Relaxed structures: Fm-3m Ag(111) on P6/mmm BaAg5(0001)

4 cells of Ag(111) on 1 of BaAg5(0001), with [1-10] along [11-20]; the film is strained by +0.9% and +0.9% in the plane and −0.5% along its normal. The learned potential PET-MAD placed the film on the substrate, for up to three pairs of terminations. DFT then relaxed up to 6 Å on each side of the interface, with the rest of the substrate held and the rest of the film rigid, and the same atoms of each slab alone.

The interface (Ag35Ba3), relaxed in r2SCAN+rVV10:
38
Lattice="5.8249 0 0 -2.9125 5.0446 0 0 0 38.4" pbc="T T F"
Ba 0.002 0.008 7.627
Ag 2.907 1.688 7.817
Ag 0.006 3.373 7.811
Ag 2.923 0 10.091
Ag -1.452 2.526 10.085
Ag 1.461 2.528 10.09
Ba 0 0 12.361
Ag 2.912 1.681 12.361
Ag 0 3.363 12.361
Ag 1.458 2.521 14.629
Ag 4.365 2.521 14.629
Ag -0.001 5.04 14.626
Ag 2.908 1.674 16.875
Ag 0 3.36 16.875
Ba 2.908 5.037 17.166
Ag 1.456 2.513 19.145
Ag 4.361 2.517 19.14
Ag -0.002 5.04 19.143
Ag -0.009 1.638 21.4
Ag 2.908 1.671 21.443
Ag -1.489 4.208 21.402
Ag 1.472 4.206 21.406
Ag 1.448 0.826 23.761
Ag 4.363 0.827 23.765
Ag -0.007 3.351 23.752
Ag 2.906 3.356 23.761
Ag 1.45 2.509 26.096
Ag 4.362 2.509 26.096
Ag -0.006 5.031 26.096
Ag 2.906 5.031 26.096
Ag -0.005 1.665 28.431
Ag 2.907 1.665 28.431
Ag -1.461 4.187 28.431
Ag 1.451 4.187 28.431
Ag 1.451 0.827 30.773
Ag 4.364 0.827 30.773
Ag -0.005 3.349 30.773
Ag 2.907 3.349 30.773

The strained slab of Fm-3m Ag(111) alone (Ag20), relaxed in r2SCAN+rVV10:
20
Lattice="5.8249 0 0 -2.9125 5.0446 0 0 0 22.4" pbc="T T F"
Ag -0.012 1.673 6.528
Ag 2.901 1.672 6.527
Ag -1.469 4.196 6.527
Ag 1.447 4.193 6.527
Ag 1.446 0.831 8.87
Ag 4.36 0.83 8.868
Ag -0.009 3.354 8.866
Ag 2.904 3.352 8.871
Ag 1.45 2.509 11.197
Ag 4.362 2.509 11.197
Ag -0.006 5.031 11.197
Ag 2.906 5.031 11.197
Ag -0.005 1.665 13.531
Ag 2.907 1.665 13.531
Ag -1.461 4.187 13.531
Ag 1.451 4.187 13.531
Ag 1.451 0.827 15.873
Ag 4.364 0.827 15.873
Ag -0.005 3.349 15.873
Ag 2.907 3.349 15.873

The interface (Ag35Ba3), relaxed in r2SCAN+rVV10:
38
Lattice="5.8249 0 0 -2.9125 5.0446 0 0 0 38.4" pbc="T T F"
Ag 2.908 0.004 7.607
Ag 1.451 2.524 7.606
Ag 4.365 2.525 7.606
Ba 0.001 0.001 9.703
Ag 2.913 1.686 9.852
Ag 0.004 3.367 9.852
Ag 2.913 0 12.102
Ag -1.456 2.522 12.102
Ag 1.456 2.522 12.102
Ba 2.911 5.042 14.298
Ag 2.909 1.681 14.386
Ag 0.004 3.357 14.384
Ag 2.908 0.001 16.67
Ag -1.459 2.527 16.665
Ag 1.457 2.525 16.673
Ba 5.816 0.007 18.609
Ag 2.92 1.689 19.017
Ag -0.004 3.374 19.012
Ag 2.951 0.002 21.338
Ag -1.429 2.53 21.329
Ag 1.481 2.535 21.323
Ag 0.047 0.011 21.645
Ag 2.943 1.695 23.727
Ag 0.031 1.728 23.796
Ag -1.392 4.2 23.8
Ag 1.468 4.202 23.796
Ag 1.493 0.856 26.117
Ag 4.406 0.856 26.117
Ag 0.037 3.378 26.117
Ag 2.95 3.378 26.117
Ag 0.038 0.012 28.452
Ag 2.951 0.012 28.452
Ag -1.418 2.534 28.452
Ag 1.495 2.534 28.452
Ag 0.038 1.696 30.794
Ag 2.951 1.696 30.794
Ag -1.418 4.218 30.794
Ag 1.495 4.218 30.794
